Relaxed structures: R-3m PdCoO2(0001) on P6/mmm BaAg5(0001)

4 cells of PdCoO2(0001) on 1 of BaAg5(0001), with [11-20] along [11-20]; the film is strained by +3.4% and +3.4% in the plane and −1.1% along its normal. The learned potential PET-MAD placed the film on the substrate, for up to three pairs of terminations. DFT then relaxed up to 6 Å on each side of the interface, with the rest of the substrate held and the rest of the film rigid, and the same atoms of each slab alone.

The interface (15 Ag, 3 Ba, 8 Co, 16 O and 8 Pd atoms), relaxed in r2SCAN+rVV10:
50
Lattice="5.8249 0 0 -2.9125 5.0446 0 0 0 38.4" pbc="T T F"
Ag 2.908 0.004 7.692
Ag 1.451 2.524 7.69
Ag 4.365 2.525 7.691
Ba 0.001 0.001 9.788
Ag 2.913 1.686 9.937
Ag 0.004 3.367 9.937
Ag 2.913 0 12.187
Ag -1.456 2.522 12.187
Ag 1.456 2.522 12.187
Ag 0.013 3.354 14.445
Ba -2.911 5.042 14.439
Ag 2.902 1.686 14.472
Ag -1.433 2.528 16.719
Ag 1.438 2.53 16.716
Ag 0.004 5.018 16.718
Ag 2.911 1.678 18.882
Ag 0.008 3.355 19.031
Ba -2.909 5.037 19.066
O -0.004 1.693 20.993
O 2.908 1.676 21.027
O -1.444 4.189 20.994
O 1.437 4.189 20.992
Co 1.456 0.837 21.956
Co 4.361 0.837 21.955
Co -0.004 3.357 21.969
Co 2.909 3.352 21.956
O 1.453 2.516 22.874
O 4.364 2.515 22.874
O -0.004 5.04 22.874
O 2.909 5.038 22.863
Pd 1.454 2.514 24.859
Pd 4.363 2.514 24.859
Pd -0.004 5.039 24.859
Pd 2.908 5.037 24.854
O 1.451 2.515 26.844
O 4.363 2.515 26.844
O -0.006 5.037 26.844
O 2.907 5.037 26.844
Co -0.006 1.675 27.762
Co 2.906 1.675 27.762
Co -1.463 4.197 27.762
Co 1.45 4.197 27.762
O 1.451 0.835 28.668
O 4.364 0.835 28.668
O -0.005 3.357 28.668
O 2.907 3.357 28.668
Pd 1.463 0.845 30.722
Pd 4.375 0.845 30.722
Pd 0.006 3.367 30.722
Pd 2.919 3.367 30.722

The strained slab of R-3m PdCoO2(0001) alone (8 Co, 16 O and 8 Pd atoms), relaxed in r2SCAN+rVV10:
32
Lattice="5.8249 0 0 -2.9125 5.0446 0 0 0 23.04" pbc="T T F"
O -0.001 1.673 6.696
O 2.912 1.673 6.696
O -1.456 4.196 6.696
O 1.456 4.195 6.696
Co 1.455 0.833 7.546
Co 4.368 0.833 7.546
Co -0.001 3.355 7.546
Co 2.912 3.355 7.546
O 1.456 2.514 8.488
O 4.368 2.514 8.488
O -0.001 5.036 8.488
O 2.912 5.036 8.488
Pd 1.454 2.512 10.461
Pd 4.366 2.512 10.461
Pd -0.002 5.034 10.461
Pd 2.91 5.034 10.461
O 1.453 2.51 12.457
O 4.365 2.51 12.457
O -0.004 5.032 12.457
O 2.909 5.032 12.457
Co -0.004 1.67 13.375
Co 2.908 1.67 13.375
Co -1.46 4.192 13.375
Co 1.452 4.192 13.375
O 1.453 0.83 14.281
O 4.366 0.83 14.281
O -0.003 3.352 14.281
O 2.909 3.352 14.281
Pd 1.464 0.84 16.335
Pd 4.377 0.84 16.335
Pd 0.008 3.362 16.335
Pd 2.921 3.362 16.335

The interface (15 Ag, 3 Ba, 8 Co, 16 O and 8 Pd atoms), relaxed in r2SCAN+rVV10:
50
Lattice="5.8249 0 0 -2.9125 5.0446 0 0 0 38.4" pbc="T T F"
Ag 2.908 0.004 7.571
Ag 1.451 2.524 7.569
Ag 4.365 2.525 7.57
Ba 0.001 0.001 9.666
Ag 2.913 1.686 9.816
Ag 0.004 3.367 9.816
Ag 2.913 0 12.066
Ag -1.456 2.522 12.066
Ag 1.456 2.522 12.066
Ag 2.895 1.69 14.347
Ag 0.016 3.352 14.347
Ba 2.912 5.044 14.385
Ag 1.455 2.521 16.622
Ag 4.367 2.521 16.618
Ag 0 5.043 16.618
Ba 2.911 5.042 18.722
Ag 2.907 1.68 18.903
Ag 0.001 3.358 18.901
Pd 1.449 2.521 21.083
Pd 4.366 2.521 21.08
Pd -0.005 5.039 21.08
Pd 5.814 0 21.227
O 1.441 2.519 23.209
O 4.357 2.518 23.21
O -0.012 5.036 23.209
O 2.898 5.039 23.28
Co -0.014 1.682 24.149
Co 2.899 1.676 24.135
Co -1.464 4.196 24.15
Co 1.437 4.196 24.151
O 1.448 0.839 25.068
O 4.349 0.839 25.068
O -0.014 3.357 25.064
O 2.9 3.35 25.067
Pd 1.442 0.838 27.054
Pd 4.355 0.838 27.054
Pd -0.014 3.36 27.054
Pd 2.899 3.36 27.054
O 1.442 0.843 29.022
O 4.354 0.843 29.022
O -0.014 3.365 29.022
O 2.898 3.365 29.022
Co 2.896 0.002 29.969
Co 5.809 0.002 29.969
Co 1.44 2.525 29.969
Co 4.353 2.525 29.969
O -0.015 1.683 30.799
O 2.897 1.683 30.799
O -1.471 4.206 30.799
O 1.441 4.206 30.799

The strained slab of R-3m PdCoO2(0001) alone (8 Co, 16 O and 8 Pd atoms), relaxed in r2SCAN+rVV10:
32
Lattice="5.8249 0 0 -2.9125 5.0446 0 0 0 23.04" pbc="T T F"
Pd 1.443 2.515 6.732
Pd 4.356 2.515 6.732
Pd -0.013 5.038 6.732
Pd 2.9 5.038 6.732
O 1.438 2.509 8.753
O 4.35 2.51 8.753
O -0.016 5.032 8.752
O 2.896 5.032 8.753
Co -0.019 1.669 9.673
Co 2.894 1.669 9.673
Co -1.473 4.191 9.673
Co 1.439 4.191 9.673
O 1.438 0.828 10.596
O 4.35 0.827 10.596
O 2.896 3.35 10.596
O -0.017 3.35 10.596
Pd 1.439 0.831 12.589
Pd 4.351 0.831 12.589
Pd -0.017 3.353 12.589
Pd 2.895 3.353 12.589
O 1.438 0.836 14.557
O 4.351 0.836 14.557
O -0.018 3.358 14.557
O 2.894 3.358 14.557
Co 1.437 2.518 15.504
Co 4.349 2.518 15.504
Co -0.02 5.04 15.504
Co 2.893 5.04 15.504
O -0.018 1.677 16.334
O 2.894 1.677 16.334
O -1.475 4.199 16.334
O 1.438 4.199 16.334

The interface (15 Ag, 3 Ba, 8 Co, 16 O and 8 Pd atoms), relaxed in r2SCAN+rVV10:
50
Lattice="5.8249 0 0 -2.9125 5.0446 0 0 0 38.4" pbc="T T F"
Ba 0.002 0.008 7.558
Ag 2.907 1.688 7.748
Ag 0.006 3.373 7.742
Ag 2.923 0 10.023
Ag -1.452 2.526 10.016
Ag 1.461 2.528 10.021
Ba 0 0 12.292
Ag 2.912 1.681 12.292
Ag 0 3.363 12.292
Ag 2.913 0 14.561
Ag 1.459 2.519 14.552
Ag 4.366 2.518 14.56
Ag 2.903 1.682 16.8
Ag 0.008 3.353 16.778
Ba 2.91 5.04 17.259
Ag -1.444 2.525 19.038
Ag 1.442 2.523 19.044
Ag -0.003 5.022 19.038
Pd 1.435 0.817 21.185
Pd 4.392 0.818 21.18
Pd -0.002 3.355 21.217
Pd 2.914 3.378 21.186
O 1.442 0.828 23.266
O 4.365 0.828 23.265
O -0.008 3.353 23.267
O 2.903 3.359 23.267
Co 1.447 2.512 24.182
Co 4.359 2.512 24.182
Co -0.009 5.035 24.181
Co 2.903 5.035 24.187
O -0.009 1.672 25.107
O 2.904 1.671 25.104
O -1.464 4.194 25.107
O 1.446 4.194 25.107
Pd -0.009 1.674 27.095
Pd 2.904 1.674 27.095
Pd -1.465 4.196 27.095
Pd 1.447 4.196 27.095
O -0.01 1.679 29.063
O 2.903 1.679 29.063
O -1.466 4.202 29.063
O 1.447 4.202 29.063
Co 1.445 0.839 30.01
Co 4.357 0.839 30.01
Co -0.011 3.361 30.01
Co 2.901 3.361 30.01
O 1.446 2.52 30.84
O 4.359 2.52 30.84
O -0.01 5.042 30.84
O 2.902 5.042 30.84
